Relaxed point defects in Zr2N2S (P63/mmc)

Each is one defect in a periodic cell, named by the atoms that it adds and removes. Nearby atoms may have rearranged, and its site needn't be the most stable one. Unless it was free, the lattice is the bulk crystal's, which may come from another functional.

One N vacancy (N27S14Zr28, charge +3), loosely relaxed in r2SCAN:
69
Lattice="7.2335 6.2644 0 -1.8084 9.3966 0 0 0 12.871" pbc="T T T"
N 0.007 4.181 0.864
N 3.632 4.189 0.87
N 1.81 7.306 0.874
N 5.419 7.309 0.865
N -0.001 10.434 0.863
N 3.597 10.444 0.871
N 5.435 13.552 0.87
Zr 0 2.088 1.273
Zr 1.813 5.219 1.304
Zr 5.436 5.217 1.314
Zr 0.001 8.35 1.306
Zr 3.614 8.355 1.306
Zr 1.804 11.49 1.314
Zr 5.421 11.477 1.314
S 1.815 3.142 3.196
S -1.806 9.384 3.198
S 5.412 9.401 3.198
S 3.615 12.528 3.247
S -0.003 6.227 3.277
S 3.65 6.285 3.275
S 1.772 9.419 3.27
Zr -0.001 2.089 4.856
Zr 1.805 5.206 5.134
Zr 5.432 5.227 5.135
Zr -0.009 8.364 5.133
Zr 3.636 8.355 5.137
Zr 1.804 11.487 5.135
Zr 5.428 11.479 5.136
N 3.603 4.156 5.572
N 1.809 7.309 5.552
N 3.641 10.434 5.569
N 5.416 13.596 5.572
N -0.007 3.993 5.723
N 5.589 7.389 5.724
N -0.152 10.543 5.724
N 5.361 5.196 7.309
N 1.809 5.252 7.302
N 0.026 8.337 7.302
N 3.593 8.335 7.305
N 1.864 11.44 7.307
N 5.437 11.553 7.305
Zr 1.807 7.307 7.748
Zr 3.588 4.134 7.753
Zr -0.003 4.379 7.824
Zr 5.254 7.204 7.827
Zr 0.177 10.342 7.821
Zr 3.669 10.437 7.753
Zr 5.402 13.617 7.754
S 0.001 0.101 9.492
S 1.72 3.075 9.484
S 5.519 9.347 9.489
S 3.591 6.234 9.648
S -0.005 6.302 9.649
S 1.847 9.382 9.65
S 3.62 12.525 9.652
Zr 0.004 4.176 11.566
Zr 3.641 4.184 11.571
Zr 1.81 7.307 11.564
Zr 5.425 7.309 11.569
Zr -0.002 10.437 11.562
Zr 3.598 10.455 11.569
Zr 5.424 13.547 11.569
N -0.002 2.089 11.964
N 1.816 5.206 11.971
N 5.453 5.23 11.981
N -0.012 8.354 11.973
N 3.624 8.364 11.972
N 1.784 11.5 11.976
N 5.422 11.456 11.98

One N vacancy (N27S14Zr28, charge +1), loosely relaxed in r2SCAN:
69
Lattice="7.2335 6.2644 0 -1.8084 9.3966 0 0 0 12.871" pbc="T T T"
N 0.002 4.179 0.863
N 3.624 4.182 0.868
N 1.808 7.307 0.872
N 5.423 7.308 0.865
N 0.001 10.439 0.864
N 3.61 10.44 0.871
N 5.432 13.566 0.868
Zr 0.002 2.087 1.29
Zr 1.811 5.219 1.306
Zr 5.43 5.218 1.311
Zr 0.002 8.353 1.31
Zr 3.616 8.351 1.31
Zr 1.809 11.485 1.311
Zr 5.424 11.482 1.312
S 1.809 3.135 3.207
S -0.002 6.244 3.246
S 3.632 6.274 3.242
S 1.789 9.409 3.242
S 5.418 9.4 3.211
S 3.614 12.531 3.231
S 5.424 15.659 3.209
Zr -0.004 2.089 5.019
Zr 1.806 5.214 5.134
Zr 5.432 5.223 5.133
Zr -0.001 8.362 5.134
Zr 3.629 8.353 5.133
Zr 1.802 11.488 5.133
Zr 5.428 11.479 5.133
N -0.001 4.088 5.634
N 3.611 4.169 5.573
N 1.813 7.308 5.565
N 5.498 7.339 5.635
N 3.622 10.439 5.568
N -0.072 10.487 5.634
N 5.429 13.58 5.573
N 1.797 5.228 7.308
N 5.41 5.212 7.311
N 3.618 8.347 7.307
N 0.016 8.358 7.308
N 1.819 11.47 7.31
N 5.434 11.501 7.306
Zr -0.004 4.217 7.774
Zr 3.607 4.166 7.756
Zr 1.809 7.306 7.755
Zr 5.385 7.283 7.774
Zr 0.035 10.422 7.772
Zr 3.632 10.437 7.753
Zr 5.425 13.584 7.756
S 0.003 0.051 9.579
S 1.767 3.102 9.58
S 0 6.273 9.65
S 3.616 6.254 9.647
S 5.467 9.368 9.591
S 1.82 9.394 9.652
S 3.623 12.525 9.652
Zr -0.001 4.176 11.549
Zr 0.001 10.442 11.548
Zr 3.624 4.18 11.557
Zr 1.808 7.306 11.556
Zr 5.424 7.308 11.553
Zr 3.611 10.444 11.559
Zr 5.427 13.565 11.559
N -0.003 2.088 11.98
N 1.81 5.212 11.985
N 5.436 5.222 11.987
N -0.003 8.357 11.987
N 3.619 8.355 11.988
N 1.801 11.491 11.987
N 5.423 11.476 11.989

One N vacancy (N27S14Zr28, charge +2, atomic moments summing to 0.5 μB), loosely relaxed in r2SCAN:
69
Lattice="7.2335 6.2644 0 -1.8084 9.3966 0 0 0 12.871" pbc="T T T"
N 0.005 4.179 0.866
N 3.629 4.186 0.869
N 1.809 7.306 0.871
N 5.422 7.309 0.867
N 0 10.436 0.865
N 3.604 10.443 0.871
N 5.432 13.558 0.869
Zr 0.002 2.087 1.285
Zr 1.811 5.218 1.304
Zr 5.433 5.219 1.312
Zr 0 8.351 1.306
Zr 3.616 8.353 1.306
Zr 1.806 11.488 1.313
Zr 5.424 11.478 1.313
S 1.813 3.141 3.202
S -1.807 9.386 3.204
S 5.413 9.4 3.205
S 3.615 12.53 3.239
S -0.002 6.237 3.26
S 3.639 6.28 3.258
S 1.782 9.412 3.254
Zr -0.002 2.089 4.925
Zr 1.806 5.212 5.134
Zr 5.431 5.225 5.134
Zr -0.004 8.361 5.134
Zr 3.632 8.355 5.135
Zr 1.802 11.487 5.134
Zr 5.429 11.479 5.134
N 3.607 4.163 5.574
N 1.812 7.309 5.559
N 3.631 10.438 5.57
N 5.422 13.587 5.573
N -0.003 4.043 5.666
N 5.542 7.363 5.667
N -0.11 10.512 5.665
N 1.797 5.237 7.307
N 5.385 5.212 7.312
N 3.613 8.338 7.308
N 0.02 8.355 7.307
N 1.834 11.452 7.311
N 5.442 11.523 7.308
Zr 3.597 4.15 7.755
Zr -0.003 4.274 7.795
Zr 1.809 7.308 7.751
Zr 5.341 7.255 7.798
Zr 0.085 10.393 7.792
Zr 3.649 10.437 7.754
Zr 5.413 13.6 7.755
S 0.003 0.065 9.554
S 1.754 3.095 9.552
S 3.611 6.249 9.641
S -0.003 6.277 9.642
S 1.824 9.395 9.643
S 5.484 9.365 9.559
S 3.621 12.525 9.649
Zr 0.002 4.176 11.561
Zr 3.634 4.183 11.563
Zr 1.809 7.308 11.557
Zr 5.424 7.309 11.563
Zr 0.001 10.437 11.558
Zr 3.603 10.449 11.562
Zr 5.425 13.554 11.564
N -0.002 2.088 11.976
N 1.814 5.212 11.978
N 5.444 5.226 11.985
N -0.007 8.352 11.979
N 3.619 8.359 11.98
N 1.794 11.497 11.984
N 5.422 11.466 11.987

One S vacancy (N28S13Zr28, charge +2), loosely relaxed in r2SCAN:
69
Lattice="7.2335 6.2644 0 -1.8084 9.3966 0 0 0 12.871" pbc="T T T"
N 3.573 4.135 0.849
N -0.024 4.242 0.847
N 1.883 7.296 0.846
N 5.506 7.268 0.933
N -0.07 10.394 0.929
N 3.614 10.444 0.891
N 5.428 13.663 0.932
Zr 0.003 2.171 1.23
Zr 5.357 5.18 1.233
Zr 0.076 8.313 1.23
Zr 1.808 5.222 1.3
Zr 3.659 8.352 1.331
Zr 1.787 11.457 1.332
Zr 5.408 11.523 1.331
S 1.764 3.104 3.212
S 3.657 6.243 3.214
S -0.004 6.316 3.213
S 1.778 9.38 3.211
S 5.459 9.387 3.213
S 3.612 12.572 3.213
Zr 1.808 5.223 5.127
Zr 3.66 8.353 5.095
Zr 1.788 11.458 5.095
Zr 5.408 11.523 5.095
Zr 0.004 2.171 5.196
Zr 5.359 5.181 5.193
Zr 0.076 8.314 5.194
N 5.507 7.267 5.491
N -0.069 10.393 5.494
N 3.614 10.443 5.535
N 5.429 13.661 5.496
N 3.573 4.134 5.577
N -0.024 4.24 5.58
N 1.883 7.295 5.58
N 0.009 2.128 7.314
N 1.806 5.222 7.325
N 5.392 5.206 7.313
N 0.038 8.33 7.316
N 3.686 8.352 7.281
N 1.774 11.443 7.281
N 5.395 11.543 7.281
Zr 5.445 7.309 7.748
Zr -0.005 10.428 7.747
Zr 3.617 10.443 7.731
Zr 5.42 13.589 7.747
Zr 3.585 4.14 7.766
Zr -0.019 4.226 7.767
Zr 1.863 7.3 7.766
S 1.805 3.118 9.649
S -0.005 6.279 9.649
S 3.641 6.265 9.649
S -1.803 9.398 9.648
S 1.833 9.389 9.649
S 5.429 9.418 9.649
S 3.604 12.518 9.649
Zr 3.585 4.142 11.531
Zr -0.019 4.227 11.53
Zr 1.863 7.301 11.532
Zr 5.444 7.31 11.55
Zr 5.421 13.59 11.549
Zr -0.006 10.43 11.55
Zr 3.617 10.445 11.567
N 0.008 2.129 11.983
N 1.805 5.22 11.974
N 5.392 5.205 11.983
N 0.038 8.329 11.981
N 3.684 8.352 12.016
N 1.774 11.442 12.017
N 5.395 11.543 12.016

One S vacancy (N28S13Zr28, charge +1, atomic moments summing to 0.4 μB), loosely relaxed in r2SCAN:
69
Lattice="7.2335 6.2644 0 -1.8084 9.3966 0 0 0 12.871" pbc="T T T"
N -0.013 4.21 0.859
N 3.596 4.157 0.863
N 1.849 7.305 0.859
N 5.471 7.285 0.906
N -0.039 10.417 0.907
N 3.616 10.443 0.882
N 5.43 13.625 0.909
Zr 0 2.131 1.28
Zr 1.809 5.221 1.304
Zr 5.391 5.198 1.281
Zr 0.041 8.334 1.278
Zr 3.641 8.351 1.32
Zr 1.796 11.469 1.323
Zr 5.418 11.507 1.322
S 1.779 3.112 3.212
S -0.007 6.297 3.213
S 3.643 6.251 3.213
S 1.786 9.395 3.212
S 5.447 9.384 3.212
S 3.623 12.561 3.213
Zr -0.001 2.132 5.147
Zr 1.808 5.222 5.122
Zr 5.392 5.199 5.146
Zr 0.041 8.335 5.148
Zr 3.642 8.353 5.107
Zr 1.796 11.471 5.103
Zr 5.418 11.509 5.104
N 5.47 7.287 5.52
N -0.039 10.419 5.518
N 3.617 10.443 5.543
N 5.43 13.625 5.518
N -0.013 4.209 5.567
N 3.596 4.156 5.563
N 1.847 7.304 5.566
N 0.005 2.112 7.303
N 1.808 5.222 7.313
N 5.408 5.213 7.302
N 0.025 8.342 7.302
N 3.654 8.353 7.289
N 1.792 11.463 7.287
N 5.41 11.519 7.289
Zr 5.438 7.308 7.739
Zr -0.003 10.436 7.736
Zr 3.618 10.443 7.736
Zr 5.424 13.583 7.738
Zr -0.009 4.202 7.755
Zr 3.601 4.159 7.754
Zr 1.837 7.305 7.754
S 1.812 3.123 9.648
S -0.004 6.274 9.649
S 3.634 6.267 9.649
S -1.801 9.396 9.649
S 5.431 9.405 9.647
S 3.614 12.525 9.648
S 1.822 9.394 9.65
Zr -0.009 4.203 11.542
Zr 3.601 4.161 11.544
Zr 1.837 7.306 11.542
Zr 5.438 7.31 11.559
Zr -0.004 10.437 11.559
Zr 3.617 10.444 11.561
Zr 5.424 13.584 11.561
N 0.006 2.114 11.994
N 1.807 5.221 11.984
N 5.408 5.211 11.996
N 0.024 8.34 11.997
N 3.656 8.352 12.008
N 1.79 11.463 12.01
N 5.409 11.517 12.009

One Zr vacancy (N28S14Zr27, charge -4), loosely relaxed in r2SCAN:
69
Lattice="7.2335 6.2644 0 -1.8084 9.3966 0 0 0 12.871" pbc="T T T"
N 0.011 4.379 0.848
N 5.246 7.217 0.847
N 0.156 10.34 0.849
N 3.639 4.185 0.874
N 1.811 7.309 0.879
N 3.603 10.461 0.876
N 5.429 13.562 0.874
Zr 1.793 5.211 1.301
Zr 5.429 5.251 1.308
Zr 3.634 8.349 1.303
Zr 0.002 8.372 1.303
Zr 1.776 11.472 1.307
Zr 5.453 11.47 1.31
S 1.836 3.154 3.284
S -0.003 6.275 3.266
S 3.608 6.265 3.267
S 1.812 9.397 3.264
S 5.399 9.415 3.281
S 3.616 12.532 3.263
S 5.421 15.629 3.289
Zr 0 2.088 5.033
Zr 1.82 5.21 5.106
Zr 5.455 5.224 5.116
Zr -0.015 8.353 5.107
Zr 3.626 8.368 5.105
Zr 1.794 11.51 5.113
Zr 5.417 11.46 5.115
N 0.003 4.178 5.57
N 3.638 4.196 5.595
N 1.808 7.313 5.565
N 5.424 7.312 5.571
N -0.002 10.445 5.568
N 3.594 10.453 5.591
N 5.431 13.548 5.596
N -0.002 2.092 7.277
N 1.809 5.227 7.297
N 5.442 5.228 7.309
N 0.002 8.358 7.298
N 3.615 8.354 7.295
N 1.796 11.498 7.305
N 5.422 11.47 7.309
Zr 0 4.166 7.748
Zr 1.807 7.312 7.732
Zr 5.434 7.316 7.747
Zr -0.013 10.451 7.747
Zr 3.616 4.187 7.752
Zr 3.607 10.439 7.75
Zr 5.432 13.569 7.754
S 1.829 3.15 9.603
S 0.013 6.252 9.628
S 3.63 6.278 9.632
S -1.798 9.377 9.607
S 1.798 9.402 9.627
S 5.403 9.402 9.607
S 3.62 12.53 9.621
Zr 3.644 4.194 11.575
Zr 1.811 7.311 11.575
Zr 5.454 7.335 11.65
Zr 3.589 10.458 11.573
Zr 5.432 13.549 11.574
Zr 0.004 4.144 11.651
Zr -0.042 10.458 11.651
N -0.007 2.094 11.85
N 1.856 5.226 11.968
N 5.468 5.2 11.965
N -0.011 8.314 11.967
N 3.585 8.397 11.972
N 1.803 11.529 11.966
N 5.386 11.469 11.967

One Zr vacancy (N28S14Zr27, charge -3, atomic moments summing to 0.7 μB), loosely relaxed in r2SCAN:
69
Lattice="7.2335 6.2644 0 -1.8084 9.3966 0 0 0 12.871" pbc="T T T"
N 0.008 4.346 0.816
N 5.278 7.233 0.813
N 0.129 10.359 0.815
N 3.636 4.179 0.87
N 1.813 7.306 0.879
N 3.611 10.456 0.873
N 5.431 13.57 0.871
Zr 1.798 5.209 1.308
Zr 5.428 5.245 1.314
Zr 3.636 8.348 1.309
Zr 0.004 8.371 1.309
Zr 1.785 11.467 1.314
Zr 5.45 11.475 1.315
S 1.839 3.156 3.275
S 0.002 6.269 3.253
S 3.616 6.272 3.252
S 1.804 9.398 3.252
S 5.397 9.413 3.274
S 3.615 12.532 3.26
S 5.422 15.627 3.282
Zr 0.002 2.089 5.025
Zr 1.82 5.21 5.103
Zr 5.457 5.226 5.109
Zr -0.016 8.352 5.105
Zr 3.624 8.369 5.104
Zr 1.791 11.512 5.108
Zr 5.415 11.459 5.108
N 0.004 4.181 5.571
N 3.639 4.199 5.598
N 1.809 7.312 5.572
N 5.422 7.313 5.573
N 0 10.441 5.571
N 3.589 10.454 5.595
N 5.431 13.544 5.6
N -0.003 2.093 7.279
N 1.809 5.224 7.306
N 5.446 5.234 7.312
N -0.005 8.358 7.305
N 3.615 8.358 7.304
N 1.788 11.503 7.311
N 5.42 11.465 7.312
Zr 0 4.163 7.747
Zr 1.805 7.313 7.74
Zr 5.435 7.321 7.748
Zr 3.622 4.189 7.754
Zr 3.602 10.445 7.753
Zr -0.018 10.451 7.751
Zr 5.429 13.564 7.755
S 1.804 3.135 9.642
S 0.003 6.263 9.638
S 3.624 6.266 9.642
S -1.8 9.403 9.648
S 1.81 9.401 9.635
S 5.427 9.394 9.645
S 3.62 12.53 9.623
Zr 0.002 4.228 11.627
Zr 3.632 4.177 11.568
Zr 1.811 7.307 11.564
Zr 5.381 7.292 11.625
Zr 0.029 10.418 11.626
Zr 3.611 10.455 11.566
Zr 5.425 13.569 11.568
N -0.007 2.1 11.875
N 1.858 5.231 11.973
N 5.447 5.191 11.969
N -0.001 8.309 11.97
N 3.575 8.392 11.974
N 1.82 11.513 11.969
N 5.388 11.492 11.972

One interstitial N atom (N29S14Zr28, charge +1), loosely relaxed in r2SCAN:
71
Lattice="7.2335 6.2644 0 -1.8084 9.3966 0 0 0 12.871" pbc="T T T"
N 3.591 4.235 0.831
N 1.784 7.298 0.807
N 5.426 7.306 0.845
N -0.029 4.17 0.862
N 0.001 10.429 0.864
N 3.572 10.427 0.866
N 5.389 13.552 0.853
Zr -0.043 8.326 1.235
Zr 3.617 8.323 1.234
Zr 1.786 11.57 1.236
Zr -0.009 2.079 1.3
Zr 1.774 5.237 1.282
Zr 5.412 5.236 1.289
Zr 5.392 11.465 1.298
S 1.702 3.191 3.209
S -0.006 6.274 3.215
S 3.579 6.284 3.212
S 7.227 6.264 3.213
S 1.797 9.026 3.208
S 5.364 9.397 3.216
N 1.78 10.646 3.208
S 3.634 12.593 3.213
Zr -0.014 2.086 5.129
Zr 1.768 5.244 5.146
Zr 5.408 5.24 5.134
Zr 5.388 11.471 5.126
Zr -0.044 8.334 5.187
Zr 3.614 8.329 5.188
Zr 1.787 11.574 5.186
N -0.037 4.177 5.569
N 3.586 4.235 5.591
N 1.78 7.301 5.616
N 5.422 7.307 5.58
N -0.004 10.431 5.558
N 3.565 10.427 5.556
N 5.381 13.556 5.571
N -0.01 2.088 7.308
N 1.765 5.22 7.333
N 5.403 5.225 7.323
N -0.045 8.346 7.332
N 3.604 8.344 7.335
N 5.381 11.474 7.306
N 1.785 11.505 7.361
Zr -0.034 4.171 7.755
Zr 3.583 4.199 7.782
Zr 1.777 7.3 7.776
Zr 5.42 7.308 7.769
Zr -0.02 10.447 7.76
Zr 3.582 10.437 7.759
Zr 5.383 13.561 7.764
S 1.773 3.133 9.647
S -0.041 6.255 9.648
S 3.599 6.264 9.649
S 7.215 6.264 9.646
S 1.783 9.385 9.647
S 5.407 9.396 9.649
S 3.605 12.529 9.649
Zr -0.03 4.17 11.54
Zr 3.589 4.197 11.512
Zr 1.781 7.3 11.516
Zr 5.424 7.304 11.527
Zr -0.016 10.446 11.535
Zr 3.586 10.438 11.533
Zr 5.388 13.56 11.53
N 1.789 11.504 11.931
N -0.007 2.084 11.988
N 1.767 5.215 11.965
N 5.41 5.222 11.972
N -0.039 8.345 11.964
N 3.605 8.341 11.96
N 5.389 11.47 11.99

One interstitial N atom (N29S14Zr28, charge +3), loosely relaxed in r2SCAN:
71
Lattice="7.2335 6.2644 0 -1.8084 9.3966 0 0 0 12.871" pbc="T T T"
N -1.287 8.46 0.014
N 5.552 13.673 0.778
N -0.032 4.175 0.861
N 3.575 4.235 0.868
N 5.44 7.303 0.852
N 1.786 7.379 0.893
N 3.647 10.432 0.854
N 0.103 10.451 0.89
Zr 0.038 2.066 1.325
Zr 1.78 5.233 1.343
Zr 5.356 5.262 1.313
Zr 3.674 8.363 1.321
Zr 5.448 11.449 1.315
Zr 1.855 11.539 1.326
Zr 0.259 8.471 1.687
S 3.661 12.582 3.137
S 0 0.017 3.217
S 1.81 3.161 3.202
S -0.008 6.283 3.214
S 3.604 6.296 3.191
S 5.439 9.41 3.185
S 1.904 9.471 3.28
Zr -0.003 2.111 5.116
Zr 1.801 5.235 5.123
Zr 5.42 5.246 5.116
Zr 3.627 8.363 5.135
Zr 1.798 11.518 5.142
Zr 5.416 11.496 5.121
Zr -0.004 8.378 5.174
N -0.012 4.192 5.557
N 3.613 4.2 5.555
N 1.808 7.324 5.562
N 5.424 7.322 5.56
N -0.004 10.464 5.566
N 3.612 10.462 5.557
N 5.419 13.587 5.552
N -0.013 2.108 7.306
N 1.788 5.238 7.307
N 5.411 5.239 7.303
N -0.005 8.376 7.317
N 3.604 8.368 7.316
N 1.791 11.5 7.315
N 5.41 11.5 7.306
Zr -0.019 4.186 7.74
Zr 3.592 4.203 7.734
Zr 1.801 7.317 7.749
Zr 5.418 7.324 7.749
Zr 3.607 10.445 7.727
Zr 5.411 13.593 7.698
Zr -0.018 10.465 7.752
S 3.512 12.476 9.585
S 1.783 3.158 9.679
S -0.022 6.282 9.661
S 3.59 6.272 9.67
S 7.226 6.277 9.654
S 1.747 9.372 9.741
S 5.409 9.403 9.683
Zr 5.195 13.396 11.186
Zr -0.025 4.184 11.536
Zr 3.557 4.198 11.539
Zr 5.437 7.283 11.542
Zr 1.809 7.284 11.565
Zr 3.572 10.391 11.552
Zr 0.009 10.535 11.557
N 0.023 2.112 12.016
N 5.382 5.152 11.969
N 1.76 5.263 12.022
N 3.608 8.302 12.008
N 1.818 11.522 12.006
N 5.369 11.524 11.984
N -0.185 8.304 12.115

One interstitial N atom (N29S14Zr28, charge -1), loosely relaxed in r2SCAN:
71
Lattice="7.2335 6.2644 0 -1.8084 9.3966 0 0 0 12.871" pbc="T T T"
N 0.004 4.207 0.872
N 3.621 4.182 0.875
N 1.81 7.323 0.872
N 5.435 7.324 0.881
N -0.007 10.457 0.884
N 3.622 10.462 0.876
N 5.43 13.6 0.882
Zr 0 2.117 1.326
Zr 1.818 5.234 1.319
Zr 5.42 5.234 1.325
Zr 0.009 8.368 1.324
Zr 3.622 8.369 1.322
Zr 1.81 11.496 1.326
Zr 5.428 11.504 1.324
S -0.002 0.028 3.24
S 1.798 3.154 3.203
S -0.006 6.295 3.218
S 3.595 6.277 3.18
S 1.825 9.418 3.186
S 5.43 9.423 3.197
S 3.632 12.572 3.209
Zr 0.005 2.017 5.124
Zr 1.787 5.229 5.115
Zr 3.565 8.408 5.113
Zr 1.885 11.547 5.112
Zr 5.455 11.536 5.136
Zr 5.397 5.29 5.162
Zr 0.019 8.414 5.156
N 1.796 7.303 5.546
N 5.262 7.362 5.508
N 0.182 10.494 5.515
N -0.013 4.174 5.558
N 3.588 4.224 5.552
N 3.681 10.494 5.564
N 5.422 13.644 5.579
N 0.006 0.736 6.887
N 0.001 2.104 7.322
N 1.775 5.222 7.309
N 5.329 5.185 7.334
N 0.086 8.317 7.336
N 3.567 8.407 7.312
N 1.885 11.511 7.312
N 5.463 11.573 7.326
Zr -0.011 4.203 7.72
Zr 3.655 10.482 7.744
Zr 5.422 13.678 7.733
Zr 3.577 4.164 7.751
Zr 1.831 7.303 7.753
Zr 5.351 7.28 7.785
Zr 0.085 10.401 7.782
S 0.004 0.015 9.726
S 1.816 3.134 9.673
S 0.009 6.277 9.681
S 3.615 6.269 9.668
S 1.819 9.415 9.682
S 5.425 9.413 9.664
S 3.63 12.549 9.688
Zr 0.002 4.208 11.562
Zr 3.621 4.18 11.567
Zr 1.808 7.325 11.567
Zr 5.433 7.327 11.578
Zr -0.007 10.457 11.578
Zr 3.621 10.462 11.567
Zr 5.425 13.598 11.567
N -0.002 2.12 12.016
N 1.82 5.234 12.004
N 5.418 5.236 12.018
N 0.007 8.368 12.017
N 3.621 8.367 12.007
N 1.806 11.491 12.016
N 5.427 11.506 12.014

One interstitial N atom (N29S14Zr28, charge -3), loosely relaxed in r2SCAN:
71
Lattice="7.2335 6.2644 0 -1.8084 9.3966 0 0 0 12.871" pbc="T T T"
N -1.806 9.396 0.014
N 0.028 4.154 0.899
N 3.614 4.211 0.899
N 1.777 7.299 0.896
N 3.622 10.443 0.9
N 5.273 7.397 0.976
N 0.16 10.525 0.965
N 5.419 13.399 0.97
Zr 0.007 1.954 1.227
Zr 5.527 5.292 1.229
Zr -0.115 8.41 1.238
Zr 1.805 5.219 1.311
Zr 3.522 8.375 1.341
Zr 5.456 11.392 1.343
Zr 1.88 11.553 1.34
S 0 0.001 3.276
S 1.802 3.139 3.273
S 0.004 6.265 3.273
S 3.606 6.26 3.278
S 1.798 9.4 3.281
S 5.424 9.392 3.285
S 3.616 12.538 3.283
Zr 0.001 2.093 5.133
Zr 1.811 5.221 5.132
Zr 5.423 5.218 5.133
Zr 0.004 8.352 5.134
Zr 3.617 8.352 5.132
Zr 1.81 11.487 5.13
Zr 5.426 11.483 5.132
N 0 4.177 5.591
N 3.617 4.177 5.592
N 1.807 7.31 5.591
N 5.429 7.305 5.587
N -0.002 10.442 5.587
N 3.617 10.441 5.588
N 5.426 13.575 5.586
N -0.001 2.088 7.314
N 1.808 5.221 7.313
N 5.426 5.22 7.313
N -0.004 8.356 7.314
N 3.618 8.351 7.309
N 1.808 11.484 7.308
N 5.424 11.485 7.311
Zr -0.002 4.179 7.77
Zr 3.615 4.174 7.771
Zr 1.807 7.309 7.769
Zr 5.422 7.311 7.767
Zr 0.001 10.444 7.768
Zr 3.614 10.44 7.769
Zr 5.423 13.569 7.767
S -0.001 0 9.623
S 1.809 3.123 9.618
S 0 6.273 9.616
S 3.627 6.26 9.619
S 1.818 9.4 9.623
S 5.422 9.397 9.629
S 3.622 12.523 9.628
Zr 3.545 4.107 11.562
Zr -0.032 4.271 11.558
Zr 1.903 7.286 11.56
Zr 3.621 10.443 11.589
Zr 5.539 7.252 11.663
Zr -0.105 10.369 11.671
Zr 5.418 13.711 11.674
N 0.004 2.264 11.932
N 5.263 5.139 11.936
N 0.154 8.264 11.924
N 1.803 5.219 12
N 3.649 8.362 12.006
N 1.811 11.45 12.004
N 5.397 11.508 12.002

One interstitial N atom (N29S14Zr28, charge +2, atomic moments summing to 0.7 μB), loosely relaxed in r2SCAN:
71
Lattice="7.2335 6.2644 0 -1.8084 9.3966 0 0 0 12.871" pbc="T T T"
N -1.323 8.546 0.02
N 5.521 13.637 0.783
N -0.023 4.172 0.863
N 3.578 4.22 0.876
N 1.813 7.345 0.908
N 5.43 7.312 0.856
N 3.653 10.439 0.853
N 0.106 10.505 0.892
Zr 0.038 2.068 1.311
Zr 1.788 5.227 1.341
Zr 5.365 5.257 1.296
Zr 3.661 8.365 1.327
Zr 1.863 11.535 1.323
Zr 5.449 11.466 1.285
Zr 0.166 8.437 1.578
S 3.664 12.579 3.149
S 0.008 0.014 3.205
S 1.805 3.16 3.221
S -0.002 6.287 3.219
S 3.612 6.287 3.205
S 5.432 9.415 3.201
S 1.861 9.45 3.253
Zr -0.007 2.111 5.122
Zr 1.805 5.231 5.129
Zr 5.418 5.243 5.12
Zr 3.616 8.367 5.133
Zr 1.793 11.507 5.136
Zr 5.417 11.498 5.119
Zr -0.002 8.373 5.165
N 5.419 13.589 5.549
N -0.011 4.193 5.561
N 3.618 4.19 5.556
N 1.807 7.319 5.564
N 5.419 7.324 5.559
N -0.009 10.458 5.566
N 3.609 10.464 5.554
N -0.013 2.103 7.313
N 1.793 5.23 7.313
N 5.415 5.238 7.305
N -0.006 8.369 7.322
N 3.602 8.371 7.316
N 1.791 11.493 7.318
N 5.412 11.499 7.306
Zr -0.018 4.186 7.742
Zr 3.603 4.194 7.738
Zr 5.414 7.324 7.748
Zr 3.61 10.45 7.732
Zr 5.412 13.586 7.712
Zr 1.801 7.313 7.752
Zr -0.017 10.456 7.75
S 3.561 12.506 9.609
S 1.787 3.147 9.67
S -0.025 6.28 9.656
S 3.588 6.272 9.654
S 7.225 6.261 9.664
S 1.752 9.376 9.726
S 5.407 9.396 9.666
Zr 5.272 13.469 11.301
Zr -0.02 4.179 11.536
Zr 3.554 4.192 11.537
Zr 3.591 10.403 11.542
Zr 1.794 7.297 11.594
Zr 5.425 7.28 11.551
Zr 0.013 10.522 11.57
N 0.014 2.105 12.005
N 5.328 5.178 11.965
N 1.761 5.258 12.021
N 3.599 8.316 12.006
N 1.829 11.514 11.993
N 5.395 11.491 11.964
N -0.132 8.31 12.097

One interstitial N atom (N29S14Zr28, charge -2, atomic moments summing to 0.8 μB), loosely relaxed in r2SCAN:
71
Lattice="7.2335 6.2644 0 -1.8084 9.3966 0 0 0 12.871" pbc="T T T"
N 0.001 0 0.014
N 0.034 4.16 0.898
N 3.616 4.205 0.896
N 1.788 7.316 0.902
N 5.346 7.365 0.909
N 3.625 10.419 0.892
N 0.159 10.51 0.966
N 5.439 13.405 0.964
Zr 0.039 1.988 1.249
Zr 5.528 5.256 1.242
Zr 1.813 5.22 1.321
Zr -0.065 8.386 1.313
Zr 3.565 8.355 1.33
Zr 5.455 11.391 1.342
Zr 1.883 11.542 1.341
S 1.81 3.14 3.266
S 0.007 6.262 3.269
S 3.623 6.266 3.252
S -1.804 9.397 3.259
S 1.81 9.395 3.271
S 5.43 9.376 3.26
S 3.622 12.53 3.27
Zr 0.004 2.091 5.133
Zr 1.812 5.22 5.133
Zr 5.426 5.218 5.131
Zr 0.006 8.351 5.14
Zr 3.618 8.352 5.132
Zr 1.811 11.487 5.131
Zr 5.428 11.484 5.134
N 0 4.175 5.586
N 3.619 4.178 5.587
N 1.81 7.307 5.589
N 5.429 7.306 5.583
N 0 10.44 5.585
N 3.62 10.44 5.583
N 5.426 13.574 5.585
N -0.001 2.089 7.315
N 1.805 5.221 7.317
N 5.425 5.223 7.315
N -0.004 8.356 7.318
N 3.615 8.354 7.312
N 1.806 11.484 7.313
N 5.424 11.487 7.315
Zr -0.003 4.179 7.767
Zr 3.614 4.175 7.769
Zr 1.806 7.31 7.769
Zr 5.419 7.312 7.761
Zr -0.001 10.444 7.769
Zr 3.613 10.441 7.767
Zr 5.42 13.571 7.768
S 1.803 3.132 9.631
S -0.006 6.286 9.641
S 3.615 6.266 9.629
S 7.229 6.266 9.642
S 1.801 9.396 9.649
S 5.418 9.4 9.633
S 3.615 12.522 9.635
Zr 3.542 4.12 11.561
Zr -0.03 4.271 11.559
Zr 1.859 7.307 11.57
Zr 5.49 7.276 11.589
Zr 3.612 10.442 11.581
Zr -0.103 10.406 11.659
Zr 5.385 13.674 11.652
N -0.015 2.257 11.938
N 5.266 5.152 11.936
N 1.8 5.243 12.009
N 0.079 8.297 11.992
N 3.637 8.345 11.999
N 1.809 11.458 12.006
N 5.39 11.501 12.004
